Relaxed crystal structures

RbTiVS4 (Cm), relaxed in r2SCAN:
{"group": "Cm", "cell": {"a": 16.081, "b": 3.496, "c": 5.957, "beta": 97.01}, "sites": [["Rb", "2a", 0, 0, 0], ["Ti", "2a", 0.2498, 0, 0.4062], ["V", "2a", 0.7482, 0, 0.8886], ["S", "2a", 0.1599, 0, 0.6971], ["S", "2a", 0.3334, 0, 0.0843], ["S", "2a", 0.6639, 0, 0.2036], ["S", "2a", 0.8385, 0, 0.5851]]}

CuTiVS4 (Pmma), relaxed in r2SCAN:
{"group": "Pmma", "cell": {"a": 7.035, "b": 6.998, "c": 9.958}, "sites": [["Cu", "2e", 0.25, 0, 0.369], ["Cu", "2f", 0.25, 0.5, 0.1254], ["Ti", "2a", 0, 0, 0], ["Ti", "2d", 0, 0.5, 0.5], ["V", "4k", 0.25, 0.2651, 0.7483], ["S", "4i", 0.0176, 0, 0.7557], ["S", "4j", 0.0065, 0.5, 0.7445], ["S", "4k", 0.25, 0.241, 0.9942], ["S", "4k", 0.25, 0.2598, 0.5032]]}

LiTiVO4 (Imma), relaxed in r2SCAN:
{"group": "Imma", "cell": {"a": 5.922, "b": 5.814, "c": 8.374}, "sites": [["Li", "4e", 0, 0.25, 0.3789], ["V", "4a", 0, 0, 0], ["Ti", "4d", 0.25, 0.25, 0.75], ["O", "8h", 0, 0.9748, 0.2414], ["O", "8i", 0.2293, 0.25, 0.9845]]}

MgAlVO4 (Imma), relaxed in r2SCAN:
{"group": "Imma", "cell": {"a": 5.753, "b": 5.812, "c": 8.418}, "sites": [["Mg", "4e", 0, 0.25, 0.3747], ["V", "4a", 0, 0, 0], ["Al", "4d", 0.25, 0.25, 0.75], ["O", "8h", 0, 0.9703, 0.2429], ["O", "8i", 0.2355, 0.25, 0.9785]]}

NaTiVO4 (Pnma), relaxed in r2SCAN:
{"group": "Pnma", "cell": {"a": 9.189, "b": 2.94, "c": 10.679}, "sites": [["Na", "4c", 0.7567, 0.25, 0.6542], ["Ti", "4c", 0.412, 0.25, 0.1063], ["V", "4c", 0.4369, 0.25, 0.6065], ["O", "4c", 0.2134, 0.25, 0.1509], ["O", "4c", 0.1133, 0.25, 0.4842], ["O", "4c", 0.5208, 0.25, 0.7865], ["O", "4c", 0.4193, 0.25, 0.4273]]}

MgAlVO4 (P4122), relaxed in r2SCAN:
{"group": "P4_122", "cell": {"a": 5.893, "c": 8.037}, "sites": [["V", "4a", 0, 0.2401, 0], ["Al", "4b", 0.5, 0.2551, 0], ["Mg", "4c", 0.2578, 0.2578, 0.375], ["O", "8d", 0.9736, 0.2651, 0.2482], ["O", "8d", 0.5281, 0.2594, 0.2355]]}

MgTiVO4 (P4122), relaxed in r2SCAN:
{"group": "P4_122", "cell": {"a": 5.982, "c": 8.407}, "sites": [["V", "4a", 0, 0.2535, 0], ["Ti", "4b", 0.5, 0.2368, 0], ["Mg", "4c", 0.2528, 0.2528, 0.375], ["O", "8d", 0.9801, 0.2583, 0.2477], ["O", "8d", 0.517, 0.2608, 0.2362]]}

MgScVO4 (P4122), relaxed in r2SCAN:
{"group": "P4_122", "cell": {"a": 6.08, "c": 8.499}, "sites": [["V", "4a", 0, 0.2347, 0], ["Sc", "4b", 0.5, 0.2389, 0], ["Mg", "4c", 0.2549, 0.2549, 0.375], ["O", "8d", 0.9926, 0.2431, 0.2362], ["O", "8d", 0.5289, 0.2429, 0.2459]]}

BeAlVO4 (Pnma), relaxed in r2SCAN:
{"group": "Pnma", "cell": {"a": 9.857, "b": 5.578, "c": 4.484}, "sites": [["Al", "4a", 0, 0, 0], ["V", "4c", 0.2694, 0.25, 0.9907], ["Be", "4c", 0.0863, 0.25, 0.4281], ["O", "4c", 0.0806, 0.25, 0.7762], ["O", "4c", 0.4399, 0.25, 0.2541], ["O", "8d", 0.1597, 0.0209, 0.2551]]}

BeGaVO4 (Pnma), relaxed in r2SCAN:
{"group": "Pnma", "cell": {"a": 9.993, "b": 5.694, "c": 4.55}, "sites": [["Ga", "4a", 0, 0, 0], ["V", "4c", 0.271, 0.25, 0.992], ["Be", "4c", 0.0917, 0.25, 0.4305], ["O", "4c", 0.0868, 0.25, 0.7747], ["O", "4c", 0.443, 0.25, 0.2381], ["O", "8d", 0.1654, 0.0246, 0.2644]]}

BeAlVO4 (Pnma), relaxed in r2SCAN:
{"group": "Pnma", "cell": {"a": 9.678, "b": 5.532, "c": 4.532}, "sites": [["V", "4a", 0, 0, 0], ["Al", "4c", 0.2728, 0.25, 0.9836], ["Be", "4c", 0.0975, 0.25, 0.4295], ["O", "4c", 0.1049, 0.25, 0.7716], ["O", "4c", 0.4341, 0.25, 0.2122], ["O", "8d", 0.1673, 0.0193, 0.2539]]}

BeAlVO4 (P4122), relaxed in r2SCAN:
{"group": "P4_122", "cell": {"a": 5.58, "c": 7.718}, "sites": [["V", "4a", 0, 0.2348, 0], ["Al", "4b", 0.5, 0.2507, 0], ["Be", "4c", 0.2621, 0.2621, 0.375], ["O", "8d", 0.0022, 0.2646, 0.2558], ["O", "8d", 0.5105, 0.2588, 0.2433]]}
